Relaxed surfaces of K2Ni12As7 (P-6)

Miller indices refer to the conventional cell with roughly a = 9.4 Å, c = 3.8 Å. A slab's termination, or an adsorbate's site, needn't be the most stable one. Unless it was free, the lattice is the bulk crystal's, which may come from another functional.

A (10-10) slab (14 As, 4 K and 24 Ni atoms), relaxed in PBEsol with the first 17 atoms held:
42
Lattice="3.7725 0 0 0 9.4033 0 0 0 30.6711" pbc="T T F"
Ni 0 1.998 12.222
Ni 0 7.512 12.407
Ni 1.886 0.076 12.849
As 1.886 2.352 13.621
K 0 4.702 13.906
Ni 1.886 7.217 14.228
As 0 8.611 14.444
Ni 0 1.582 14.748
Ni 1.886 3.165 15.924
As 1.886 5.629 16.083
Ni 0 6.99 16.187
K 1.886 0 16.621
As 0 2.281 17.022
Ni 0 4.594 17.09
Ni 1.886 6.099 18.441
As 0 7.915 18.395
Ni 1.886 3.229 18.573
K 1.886 3.888 7.616
Ni 1.886 7.515 7.996
As 1.886 0.47 8.122
As 0 6.394 8.412
Ni 0 1.578 8.992
Ni 0 8.639 8.978
As 0 3.388 10.289
Ni 1.886 1.305 10.564
Ni 0 5.656 10.626
Ni 1.886 7.93 10.574
As 0 9.391 11.135
Ni 1.886 3.745 11.581
As 1.886 6.106 12.019
Ni 0 0.817 18.988
As 0 4.704 19.306
Ni 1.886 8.414 19.796
As 1.886 1.385 20.263
Ni 0 6.756 20.372
Ni 0 2.825 20.579
Ni 1.886 4.754 20.614
As 1.886 6.714 21.849
Ni 1.886 2.86 22.147
Ni 0 5.029 22.132
K 0 9.296 22.693
As 0 3.114 23.309

A (11-20) slab (21 As, 6 K and 36 Ni atoms), relaxed in PBEsol with the first 37 atoms held:
63
Lattice="3.7725 0 0 0 16.2871 0 0 0 32.5569" pbc="T T F"
As 0 0.538 12.296
Ni 1.886 5.804 12.482
As 0 4.489 12.991
Ni 1.886 10.161 13.039
Ni 1.886 12.81 12.976
Ni 0 14.788 13.394
Ni 1.886 0.322 13.689
Ni 0 2.281 13.916
As 1.886 7.858 13.852
As 0 11.26 13.923
Ni 0 6.459 14.206
Ni 0 8.985 14.622
Ni 1.886 4.535 14.808
As 1.886 14.395 14.783
As 1.886 2.177 15.277
Ni 0 13.165 15.374
Ni 1.886 7.086 16.128
K 0 0 16.205
As 0 5.429 16.205
K 1.886 10.858 16.205
Ni 0 3.183 16.312
As 0 8.682 16.997
Ni 1.886 13.948 17.183
Ni 1.886 2.017 17.741
Ni 1.886 4.666 17.678
As 0 12.633 17.693
Ni 0 6.645 18.096
Ni 1.886 8.466 18.391
As 0 3.116 18.625
Ni 0 10.424 18.618
As 1.886 16.002 18.554
Ni 0 14.602 18.908
Ni 0 0.841 19.324
As 1.886 6.252 19.485
Ni 1.886 12.678 19.509
As 1.886 10.321 19.979
Ni 0 5.021 20.075
As 0 12.122 7.026
Ni 1.886 12.308 8.099
Ni 0 13.749 8.864
As 1.886 15.139 9.039
Ni 0 11.25 9.245
Ni 0 15.749 10.25
As 1.886 10.476 10.449
Ni 1.886 12.868 10.371
K 1.886 2.686 10.849
K 0 7.878 10.902
As 0 13.62 11.456
Ni 0 11.318 11.659
Ni 1.886 15.099 11.667
Ni 1.886 15.213 20.699
As 0 13.579 20.861
Ni 0 11.328 21.03
K 0 7.879 21.518
K 1.886 3.1 21.595
As 0 0.543 21.744
Ni 1.886 12.994 22.034
Ni 1.886 10.589 22.42
Ni 0 14.736 22.819
Ni 1.886 16.23 22.93
Ni 0 12.415 23.475
As 0 10.195 23.564
As 1.886 14.082 24.076

A (12-31) slab (35 As, 10 K and 60 Ni atoms), relaxed in PBEsol with the first 33 atoms held:
105
Lattice="10.1319 0 0 -1.5543 11.9555 0 0 0 26.736" pbc="T T F"
As 0.788 5.521 11.332
Ni 2.038 7.48 11.474
As 4.287 3.399 11.552
Ni 5.318 5.537 11.63
As 9.973 0.052 11.801
As 7.909 3.263 12.55
Ni 7.805 5.868 12.794
Ni 4.42 7.735 12.781
As 8.578 8.258 12.754
As 2.097 11.736 12.832
As 5.596 9.774 12.881
Ni 0.515 9.657 13.015
K 6.471 0.714 13.152
Ni -0.227 4.311 13.231
Ni 0.201 6.914 13.165
Ni 9.413 1.634 13.415
Ni 3.533 2.052 13.444
Ni 5.704 3.703 13.374
Ni 1.504 0.366 13.468
K 2.809 5.127 13.549
Ni 7.983 10.529 13.646
As 2.192 8.085 13.717
As 5.692 5.962 13.937
Ni 3.443 10.043 13.859
Ni 6.723 8.101 14.015
As 1.246 2.615 14.186
As 9.313 5.826 14.935
As -0.15 10.821 15.139
As 5.056 2.344 15.217
Ni -0.923 8.431 15.179
Ni 5.825 10.299 15.166
As 8.554 0.381 15.266
Ni 3.474 0.265 15.4
K 2.134 7.616 7.278
K -1.492 11.831 7.48
As 3.697 10.326 7.775
As 5.903 3.411 7.997
As 2.765 4.667 8.123
As 9.278 6.537 8.163
Ni 1.613 2.731 8.425
Ni 5.025 0.598 8.54
Ni 7.467 1.924 8.598
Ni 7.859 4.562 8.559
Ni 1.61 10.664 8.738
Ni 5.592 11.161 8.705
Ni 7.167 7.222 8.78
Ni -0.912 8.7 8.84
As 9.509 2.885 8.925
Ni 5.04 8.671 8.862
Ni 0.574 4.952 9.045
As 2.797 0.901 9.123
Ni 5.225 5.376 9.087
Ni 4.021 3.012 9.232
As 7.128 9.517 9.295
As 6.523 0.743 10.287
As 0.766 9.129 10.281
Ni 2.971 5.178 10.372
As 4.15 7.203 10.402
As 7.186 5.772 10.453
Ni 6.407 3.326 10.574
Ni -0.892 7.008 10.731
Ni 8.96 4.331 10.82
K 3.507 10.097 10.832
Ni 8.569 1.726 10.877
Ni 4.221 1.131 11.006
Ni 0.55 11.435 11.024
Ni 8.752 9.781 11.093
Ni 6.502 10.982 11.069
K 1.405 2.565 11.205
Ni 6.559 8.13 11.226
K 7.884 3.296 15.501
Ni 1.607 9.469 15.541
Ni 1.136 6.879 15.624
Ni 2.905 2.795 15.808
Ni 0.621 4.167 15.838
Ni 4.982 4.606 15.781
Ni 7.174 6.288 15.79
Ni 0.637 1.137 15.866
K 4.207 7.657 15.875
As 3.676 10.618 16.107
Ni 6.452 0.664 16.282
Ni 8.077 10.686 16.335
As 7.008 8.575 16.38
As 2.653 5.117 16.555
As 0.695 8.415 17.421
Ni 0.563 11.008 17.413
Ni 8.696 0.799 17.611
Ni 5.085 2.673 17.558
As 6.448 4.891 17.648
As 2.987 1.4 17.678
As -0.29 2.931 17.783
Ni 1.92 3.445 17.942
Ni 2.247 6.877 17.931
Ni 8.697 8.9 17.861
Ni 2.778 9.366 17.885
Ni 3.063 11.867 17.889
Ni 6.187 7.162 18.003
Ni 4.296 5.454 18.11
Ni 7.588 3.004 18.247
Ni 0.917 1.11 18.374
As 6.508 1.063 18.598
As 8.597 11.049 18.608
As 4.109 7.641 18.946
K -0.741 5.888 19.062
K 5.745 10.175 19.752
